Relaxed structures from a DFT study of NH2NH adsorbed on Mo(110) precovered with 12.5 NH per nm²

They can include metastable forms and reference structures, such as a clean host or a free molecule. Learned potentials proposed many of the starting structures, and made any amorphous part.

A slab (H17Mo64N16), relaxed in rev-vdW-DF2 with the first 32 atoms held:
97
Lattice="10.9074 0 0 -3.6358 10.2836 0 0 0 22.5" pbc="T T F"
Mo 0 0 6
Mo 2.727 0 6
Mo 5.454 0 6
Mo 8.181 0 6
Mo -0.909 2.571 6
Mo 1.818 2.571 6
Mo 4.545 2.571 6
Mo 7.272 2.571 6
Mo -1.818 5.142 6
Mo 0.909 5.142 6
Mo 3.636 5.142 6
Mo 6.363 5.142 6
Mo -2.727 7.713 6
Mo 0 7.713 6
Mo 2.727 7.713 6
Mo 5.454 7.713 6
Mo 0.909 1.285 8.226
Mo 3.636 1.285 8.226
Mo 6.363 1.285 8.226
Mo 9.089 1.285 8.226
Mo 0 3.856 8.226
Mo 2.727 3.856 8.226
Mo 5.454 3.856 8.226
Mo 8.181 3.856 8.226
Mo -0.909 6.427 8.226
Mo 1.818 6.427 8.226
Mo 4.545 6.427 8.226
Mo 7.272 6.427 8.226
Mo -1.818 8.998 8.226
Mo 0.909 8.998 8.226
Mo 3.636 8.998 8.226
Mo 6.363 8.998 8.226
Mo 1.841 2.5 10.444
Mo 4.567 2.575 10.445
Mo 0.934 5.065 10.438
Mo 3.66 5.101 10.432
Mo 0.035 7.639 10.402
Mo -0.887 10.212 10.42
Mo -0.002 0.01 10.455
Mo 8.161 0.028 10.535
Mo 7.267 2.618 10.482
Mo 9.995 2.573 10.465
Mo -1.808 5.127 10.458
Mo 6.349 5.186 10.474
Mo -2.721 7.709 10.468
Mo 2.785 7.659 10.474
Mo 5.434 7.755 10.476
Mo 1.877 10.27 10.491
Mo 3.722 0.884 12.629
Mo 1.036 8.561 12.615
Mo 6.257 1.598 12.707
Mo 2.865 3.449 12.672
Mo 1.998 5.978 12.661
Mo -0.756 6.312 12.724
Mo 7.377 6.619 12.665
Mo -1.675 8.896 12.737
Mo 0.992 1.166 12.762
Mo 9.106 1.455 12.803
Mo 0.093 3.723 12.757
Mo 8.149 4.049 12.847
Mo 5.413 4.229 12.782
Mo 4.54 6.869 12.804
Mo 6.435 9.148 12.76
Mo 3.589 9.442 12.964
N 4.523 2.53 13.722
N 2.615 7.682 13.704
N 1.651 10.224 13.701
N 3.687 5.146 13.777
N 2.33 0.218 13.999
N 10.421 0.484 14.024
N 1.43 2.791 14
N 9.506 3.09 14.037
N 0.545 5.361 13.981
N 8.678 5.699 13.953
N -0.369 7.924 13.975
N 7.727 8.171 13.977
N 7.641 0.88 14.109
N 5.025 8.463 14.09
N 6.689 4.024 14.504
H 5.278 0.003 14.729
H 2.636 7.644 14.735
H 4.488 2.532 14.754
H 3.612 5.132 14.808
H 6.734 3.089 14.931
H 2.356 0.201 15.026
H 10.459 0.439 15.05
H 1.431 2.757 15.026
H 0.533 5.34 15.008
H 8.667 5.677 14.98
H -0.341 7.889 15.001
H 7.803 8.139 15.001
H 7.732 0.87 15.136
H 9.565 3.061 15.063
H 5.198 8.507 15.104
H 6.528 5.871 15.229
N 6.707 4.942 15.643
H 5.865 4.734 16.198

A slab (H17Mo64N16), relaxed in rev-vdW-DF2 with the first 32 atoms held:
97
Lattice="10.9074 0 0 -3.6358 10.2836 0 0 0 22.5" pbc="T T F"
Mo 0 0 6
Mo 2.727 0 6
Mo 5.454 0 6
Mo 8.181 0 6
Mo -0.909 2.571 6
Mo 1.818 2.571 6
Mo 4.545 2.571 6
Mo 7.272 2.571 6
Mo -1.818 5.142 6
Mo 0.909 5.142 6
Mo 3.636 5.142 6
Mo 6.363 5.142 6
Mo -2.727 7.713 6
Mo 0 7.713 6
Mo 2.727 7.713 6
Mo 5.454 7.713 6
Mo 0.909 1.285 8.226
Mo 3.636 1.285 8.226
Mo 6.363 1.285 8.226
Mo 9.089 1.285 8.226
Mo 0 3.856 8.226
Mo 2.727 3.856 8.226
Mo 5.454 3.856 8.226
Mo 8.181 3.856 8.226
Mo -0.909 6.427 8.226
Mo 1.818 6.427 8.226
Mo 4.545 6.427 8.226
Mo 7.272 6.427 8.226
Mo -1.818 8.998 8.226
Mo 0.909 8.998 8.226
Mo 3.636 8.998 8.226
Mo 6.363 8.998 8.226
Mo 5.435 0.003 10.435
Mo 8.16 0.07 10.438
Mo 7.247 2.639 10.417
Mo 6.335 5.215 10.396
Mo 2.704 7.751 10.421
Mo 5.433 7.791 10.43
Mo 0.007 0.001 10.467
Mo 1.835 2.539 10.538
Mo 4.488 2.583 10.488
Mo 9.998 2.566 10.458
Mo 0.907 5.101 10.477
Mo 9.085 5.146 10.473
Mo 3.571 5.184 10.473
Mo -2.712 7.723 10.495
Mo 0.014 7.66 10.482
Mo -0.902 10.24 10.483
Mo 6.269 1.688 12.629
Mo 5.324 4.284 12.604
Mo 4.366 6.88 12.642
Mo 3.733 0.948 12.73
Mo 8.046 3.976 12.738
Mo 7.097 6.543 12.708
Mo 0.97 8.656 12.707
Mo 3.503 9.417 12.66
Mo 0.88 1.131 12.796
Mo 9.001 1.416 12.755
Mo -0.072 3.735 12.78
Mo 1.866 5.94 12.761
Mo 6.27 9.143 12.757
Mo -0.987 6.286 12.861
Mo -1.786 8.826 12.865
Mo 2.775 3.402 12.963
N 5.473 0.035 13.725
N 4.705 2.625 13.703
N 3.753 5.174 13.688
N 2.667 7.71 13.739
N -0.427 2.099 14.02
N 7.658 2.359 13.988
N -1.412 4.643 14.025
N 6.715 4.928 13.967
N -2.43 7.184 13.982
N 5.797 7.499 13.969
N -3.143 9.789 14.047
N 4.931 10.073 13.995
N 2.35 1.69 14.105
N 1.353 4.386 14.105
N -0.226 8.502 14.463
H 4.722 2.568 14.733
H 3.733 5.218 14.719
H 5.518 0.007 14.757
H 2.762 7.781 14.768
N -0.12 7.124 14.889
H -0.461 2.135 15.047
H 7.634 2.392 15.015
H 6.686 4.97 14.993
H 8.331 7.236 14.999
H 5.81 7.508 14.997
H 4.927 10.114 15.022
H 2.26 1.676 15.13
H 1.221 4.321 15.126
H -1.475 4.616 15.051
H -3.234 9.854 15.069
H 0.85 6.905 15.159
H -0.1 9.152 15.255
H -0.745 6.898 15.676

A slab (H17Mo64N16), relaxed in rev-vdW-DF2 with the first 32 atoms held:
97
Lattice="10.9074 0 0 -3.6358 10.2836 0 0 0 22.5" pbc="T T F"
Mo 0 0 6
Mo 2.727 0 6
Mo 5.454 0 6
Mo 8.181 0 6
Mo -0.909 2.571 6
Mo 1.818 2.571 6
Mo 4.545 2.571 6
Mo 7.272 2.571 6
Mo -1.818 5.142 6
Mo 0.909 5.142 6
Mo 3.636 5.142 6
Mo 6.363 5.142 6
Mo -2.727 7.713 6
Mo 0 7.713 6
Mo 2.727 7.713 6
Mo 5.454 7.713 6
Mo 0.909 1.285 8.226
Mo 3.636 1.285 8.226
Mo 6.363 1.285 8.226
Mo 9.089 1.285 8.226
Mo 0 3.856 8.226
Mo 2.727 3.856 8.226
Mo 5.454 3.856 8.226
Mo 8.181 3.856 8.226
Mo -0.909 6.427 8.226
Mo 1.818 6.427 8.226
Mo 4.545 6.427 8.226
Mo 7.272 6.427 8.226
Mo -1.818 8.998 8.226
Mo 0.909 8.998 8.226
Mo 3.636 8.998 8.226
Mo 6.363 8.998 8.226
Mo 0.834 5.139 10.419
Mo 3.562 5.14 10.444
Mo 6.282 5.139 10.438
Mo 9.009 5.15 10.402
Mo 2.723 7.735 10.443
Mo 5.407 7.722 10.432
Mo 5.499 0.011 10.482
Mo 8.226 0.003 10.474
Mo 1.828 2.572 10.454
Mo 4.548 2.568 10.464
Mo 7.254 2.574 10.46
Mo 9.993 2.574 10.47
Mo 8.111 7.749 10.473
Mo -0.033 7.764 10.491
Mo -3.589 10.28 10.477
Mo -0.876 10.274 10.535
Mo -1.362 6.402 12.615
Mo 1.412 6.375 12.628
Mo 9.237 1.446 12.672
Mo -0.142 3.958 12.738
Mo 8.024 3.964 12.721
Mo 4.117 6.422 12.67
Mo 6.789 6.449 12.663
Mo 1.241 9.003 12.705
Mo 1.029 1.406 12.758
Mo 3.792 1.357 12.803
Mo 2.588 3.896 12.761
Mo 5.298 3.899 12.758
Mo 4.002 9.086 12.777
Mo 6.78 9.143 12.805
Mo 6.558 1.321 12.858
Mo -1.382 9.102 12.964
N 0.001 7.536 13.7
N 8.191 7.598 13.705
N 2.7 7.676 13.718
N 5.439 7.766 13.772
N -0.321 2.297 13.977
N 2.438 2.274 14.023
N 5.196 2.281 14.043
N 7.94 2.367 13.958
N 1.249 4.841 13.998
N -1.494 4.864 13.975
N 3.974 4.851 13.998
N 6.693 4.871 13.981
N -2.785 10.131 14.087
N 0.102 10.068 14.108
N 3.39 10.202 14.518
H 0.064 7.549 14.729
H 8.144 7.606 14.735
H 2.73 7.651 14.749
H 5.428 7.726 14.803
H 2.511 9.856 14.923
H 2.382 2.293 15.049
H -0.368 2.353 15.002
H 7.97 2.422 14.982
H 3.94 4.849 15.025
H -1.535 4.884 15.002
H 1.225 4.862 15.025
H 6.674 4.862 15.008
H 0.832 0.022 15.102
H 5.118 2.34 15.066
H 0.067 10.149 15.135
H 8.846 0.254 15.258
N 7.922 0.024 15.651
H 7.642 0.828 16.235

A slab (H17Mo64N16), relaxed in rev-vdW-DF2 with the first 32 atoms held:
97
Lattice="10.9074 0 0 -3.6358 10.2836 0 0 0 22.5" pbc="T T F"
Mo 0 0 6
Mo 2.727 0 6
Mo 5.454 0 6
Mo 8.181 0 6
Mo -0.909 2.571 6
Mo 1.818 2.571 6
Mo 4.545 2.571 6
Mo 7.272 2.571 6
Mo -1.818 5.142 6
Mo 0.909 5.142 6
Mo 3.636 5.142 6
Mo 6.363 5.142 6
Mo -2.727 7.713 6
Mo 0 7.713 6
Mo 2.727 7.713 6
Mo 5.454 7.713 6
Mo 0.909 1.285 8.226
Mo 3.636 1.285 8.226
Mo 6.363 1.285 8.226
Mo 9.089 1.285 8.226
Mo 0 3.856 8.226
Mo 2.727 3.856 8.226
Mo 5.454 3.856 8.226
Mo 8.181 3.856 8.226
Mo -0.909 6.427 8.226
Mo 1.818 6.427 8.226
Mo 4.545 6.427 8.226
Mo 7.272 6.427 8.226
Mo -1.818 8.998 8.226
Mo 0.909 8.998 8.226
Mo 3.636 8.998 8.226
Mo 6.363 8.998 8.226
Mo 8.162 0.067 10.414
Mo 7.255 2.649 10.428
Mo 3.612 5.173 10.419
Mo 6.341 5.209 10.424
Mo 9.081 5.155 10.443
Mo 5.433 7.775 10.432
Mo 7.265 10.27 10.449
Mo 5.413 0.045 10.455
Mo 1.827 2.528 10.473
Mo -0.899 2.573 10.467
Mo 4.493 2.622 10.465
Mo 0.917 5.101 10.486
Mo 0.019 7.684 10.536
Mo 2.682 7.734 10.482
Mo 8.183 7.701 10.455
Mo -0.88 10.249 10.536
Mo 6.221 1.644 12.617
Mo 5.293 4.25 12.64
Mo 4.457 6.78 12.636
Mo 3.537 9.381 12.621
Mo 0.817 1.144 12.747
Mo 8.946 1.359 12.733
Mo -0.139 3.695 12.69
Mo 8.012 3.903 12.689
Mo 2.751 3.376 12.803
Mo 1.933 5.979 12.794
Mo -0.92 6.245 12.812
Mo 7.2 6.508 12.761
Mo -1.897 8.842 12.767
Mo 6.264 9.095 12.751
Mo 3.685 0.794 12.95
Mo 1.002 8.504 12.945
N 4.657 2.552 13.697
N 2.899 7.706 13.714
N 1.963 10.264 13.737
N 3.655 5.092 13.777
N -0.471 2.111 13.961
N 7.628 2.318 13.964
N 6.752 4.878 13.985
N -2.24 7.223 14.022
N 5.858 7.466 13.983
N -3.179 9.808 14.007
N 4.933 10.032 13.993
N 2.241 1.792 14.074
N 0.546 6.849 14.086
N -0.447 9.429 14.091
N -1.077 4.72 14.341
H 8.836 4.661 14.63
H 4.629 2.591 14.728
H 2.914 7.666 14.744
H 5.648 0.001 14.767
H 3.757 5.121 14.804
H -0.523 2.218 14.981
H 7.575 2.372 14.989
H 6.657 4.866 15.01
H -2.285 7.295 15.048
H 5.82 7.506 15.009
H -3.197 9.846 15.033
H 4.91 10.049 15.019
H 2.075 1.745 15.088
H 0.409 6.882 15.105
H -0.595 9.395 15.109
H 0.625 4.53 15.358
N -0.378 4.507 15.597
H -0.554 5.322 16.205

A slab (H17Mo64N16), relaxed in rev-vdW-DF2 with the first 32 atoms held:
97
Lattice="10.9074 0 0 -3.6358 10.2836 0 0 0 22.5" pbc="T T F"
Mo 0 0 6
Mo 2.727 0 6
Mo 5.454 0 6
Mo 8.181 0 6
Mo -0.909 2.571 6
Mo 1.818 2.571 6
Mo 4.545 2.571 6
Mo 7.272 2.571 6
Mo -1.818 5.142 6
Mo 0.909 5.142 6
Mo 3.636 5.142 6
Mo 6.363 5.142 6
Mo -2.727 7.713 6
Mo 0 7.713 6
Mo 2.727 7.713 6
Mo 5.454 7.713 6
Mo 0.909 1.285 8.226
Mo 3.636 1.285 8.226
Mo 6.363 1.285 8.226
Mo 9.089 1.285 8.226
Mo 0 3.856 8.226
Mo 2.727 3.856 8.226
Mo 5.454 3.856 8.226
Mo 8.181 3.856 8.226
Mo -0.909 6.427 8.226
Mo 1.818 6.427 8.226
Mo 4.545 6.427 8.226
Mo 7.272 6.427 8.226
Mo -1.818 8.998 8.226
Mo 0.909 8.998 8.226
Mo 3.636 8.998 8.226
Mo 6.363 8.998 8.226
Mo 5.431 -0.001 10.443
Mo 8.157 0.069 10.443
Mo 7.248 2.642 10.421
Mo 6.328 5.216 10.402
Mo 2.701 7.756 10.434
Mo 5.432 7.79 10.438
Mo 1.837 2.541 10.531
Mo 4.487 2.583 10.491
Mo 9.998 2.56 10.452
Mo 0.928 5.098 10.474
Mo 9.084 5.146 10.469
Mo 3.58 5.196 10.469
Mo -2.731 7.73 10.468
Mo 0.015 7.67 10.475
Mo -0.901 10.237 10.488
Mo -3.632 10.281 10.464
Mo 6.27 1.677 12.632
Mo 5.327 4.286 12.612
Mo 3.732 0.96 12.725
Mo 8.034 3.953 12.737
Mo -1.011 6.233 12.669
Mo 7.121 6.538 12.722
Mo 4.37 6.873 12.658
Mo 3.499 9.404 12.67
Mo 0.886 1.116 12.795
Mo 9.003 1.402 12.759
Mo -0.075 3.705 12.753
Mo 1.826 5.988 12.795
Mo 0.954 8.619 12.781
Mo 6.275 9.132 12.759
Mo -1.774 8.808 12.869
Mo 2.771 3.417 12.95
N 5.479 0.028 13.729
N 4.709 2.625 13.701
N 3.75 5.168 13.697
N 2.683 7.705 13.768
N -0.425 2.088 14.018
N 7.665 2.347 13.997
N -1.367 4.675 13.971
N 6.729 4.925 13.974
N -2.311 7.14 13.966
N 5.822 7.49 13.98
N -3.135 9.771 14.049
N 4.935 10.061 13.998
N 2.336 1.729 14.106
N 1.335 4.396 14.078
N -0.291 8.65 14.534
H 4.72 2.574 14.73
H 3.724 5.207 14.728
H 2.731 7.73 14.798
H 1.862 10.276 14.759
H -0.465 2.137 15.044
H 7.636 2.362 15.024
H -1.426 4.716 14.995
H 6.696 4.957 15
H -2.368 7.096 14.991
H 5.823 7.509 15.007
H -0.328 7.72 14.966
H 4.921 10.097 15.025
H 2.16 1.805 15.119
H 1.163 4.367 15.092
H -3.234 9.832 15.07
H 3.372 0.222 15.244
N -0.146 9.564 15.647
H -0.964 9.432 16.261

A slab (H14Mo64N14), relaxed in rev-vdW-DF2 with the first 32 atoms held:
92
Lattice="10.9074 0 0 -3.6358 10.2836 0 0 0 22.5" pbc="T T F"
Mo 0 0 6
Mo 2.727 0 6
Mo 5.454 0 6
Mo 8.181 0 6
Mo -0.909 2.571 6
Mo 1.818 2.571 6
Mo 4.545 2.571 6
Mo 7.272 2.571 6
Mo -1.818 5.142 6
Mo 0.909 5.142 6
Mo 3.636 5.142 6
Mo 6.363 5.142 6
Mo -2.727 7.713 6
Mo 0 7.713 6
Mo 2.727 7.713 6
Mo 5.454 7.713 6
Mo 0.909 1.285 8.226
Mo 3.636 1.285 8.226
Mo 6.363 1.285 8.226
Mo 9.089 1.285 8.226
Mo 0 3.856 8.226
Mo 2.727 3.856 8.226
Mo 5.454 3.856 8.226
Mo 8.181 3.856 8.226
Mo -0.909 6.427 8.226
Mo 1.818 6.427 8.226
Mo 4.545 6.427 8.226
Mo 7.272 6.427 8.226
Mo -1.818 8.998 8.226
Mo 0.909 8.998 8.226
Mo 3.636 8.998 8.226
Mo 6.363 8.998 8.226
Mo 1.846 2.507 10.445
Mo -0.897 2.565 10.444
Mo 4.57 2.558 10.443
Mo 0.935 5.069 10.439
Mo 3.665 5.102 10.432
Mo 6.344 5.193 10.442
Mo 0.025 7.631 10.425
Mo -0.882 10.215 10.435
Mo 0.007 0.007 10.453
Mo 8.157 0.03 10.537
Mo 7.268 2.602 10.466
Mo 9.086 5.125 10.482
Mo -2.724 7.707 10.481
Mo 2.776 7.668 10.474
Mo 5.433 7.76 10.478
Mo 1.867 10.265 10.491
Mo 3.733 0.918 12.648
Mo 1.017 8.596 12.63
Mo 2.864 3.466 12.669
Mo 0.1 3.74 12.748
Mo 8.202 4.047 12.698
Mo 5.398 4.288 12.714
Mo 1.974 6.006 12.653
Mo -0.773 6.327 12.748
Mo 7.334 6.593 12.708
Mo 0.998 1.171 12.758
Mo 9.121 1.457 12.773
Mo 6.269 1.703 12.769
Mo 4.519 6.909 12.8
Mo -1.691 8.9 12.758
Mo 6.436 9.146 12.76
Mo 3.568 9.484 12.966
N 4.551 2.604 13.749
N 3.682 5.172 13.738
N 2.598 7.709 13.704
N 1.66 10.268 13.718
N 2.333 0.234 14.005
N 10.422 0.493 14.013
N 1.43 2.805 13.994
N 9.472 3.096 13.984
N 0.531 5.367 13.99
N 8.58 5.62 13.972
N -0.383 7.936 14.002
N 7.716 8.163 13.99
N 7.66 0.904 14.093
N 5.007 8.499 14.08
H 5.279 0.033 14.747
H 2.617 7.665 14.734
H 4.487 2.627 14.779
H 3.633 5.129 14.768
H 2.354 0.219 15.032
H 10.447 0.456 15.04
H 1.435 2.768 15.021
H 9.491 3.112 15.011
H 0.553 5.333 15.017
H 8.662 5.619 14.994
H -0.341 7.921 15.029
H 7.776 8.113 15.013
H 7.768 0.937 15.116
H 5.179 8.52 15.094
